Relaxed structures from a DFT study of the gas-phase ligand exchange Ga(CH3)3 + SiH3N(CH3)2 → Ga(N(CH3)2)(CH3)2 + SiH3CH3

They can include metastable forms and fragments. Learned potentials proposed many of the starting structures.

A free molecule (4 C, 1 Ga, 12 H and 1 N atoms, singlet), relaxed in ωB97X-D3(BJ):
18
pbc="F F F"
Ga -0.722 -0.5 0.201
C -0.4 -2.1 1.297
H 0.314 -2.777 0.801
H 0.037 -1.824 2.27
H -1.327 -2.661 1.486
C -2.444 0.133 -0.507
H -2.418 0.186 -1.608
H -3.274 -0.528 -0.217
H -2.67 1.146 -0.139
C 2.085 0.195 0.234
H 2.775 0.043 -0.621
H 2.088 -0.729 0.832
H 2.517 1.002 0.859
N 0.745 0.515 -0.207
C 0.686 1.721 -1.003
H 1.051 2.605 -0.442
H 1.305 1.642 -1.92
H -0.349 1.93 -1.317

The reactants' complex (5 C, 1 Ga, 18 H, 1 N and 1 Si atoms, singlet), relaxed in ωB97X-D3(BJ):
26
pbc="F F F"
Ga 0.512 0.314 -0.975
C 0.95 -1.494 -1.697
H 1.586 -1.354 -2.588
H 0.07 -2.072 -2.025
H 1.525 -2.122 -0.996
C -0.959 1.308 -1.879
H -1.91 0.752 -1.915
H -1.155 2.292 -1.423
H -0.666 1.496 -2.927
C 2.046 1.413 -0.337
H 2.501 1.922 -1.204
H 1.748 2.207 0.368
H 2.843 0.817 0.139
C -1.189 0.952 1.397
H -0.539 1.84 1.408
H -2.02 1.147 0.707
H -1.593 0.789 2.412
N -0.419 -0.218 0.935
C 0.65 -0.556 1.893
H 0.234 -0.889 2.861
H 1.28 -1.354 1.477
H 1.281 0.327 2.065
Si -1.476 -1.607 0.617
H -2.352 -1.784 1.81
H -0.639 -2.811 0.444
H -2.307 -1.316 -0.568
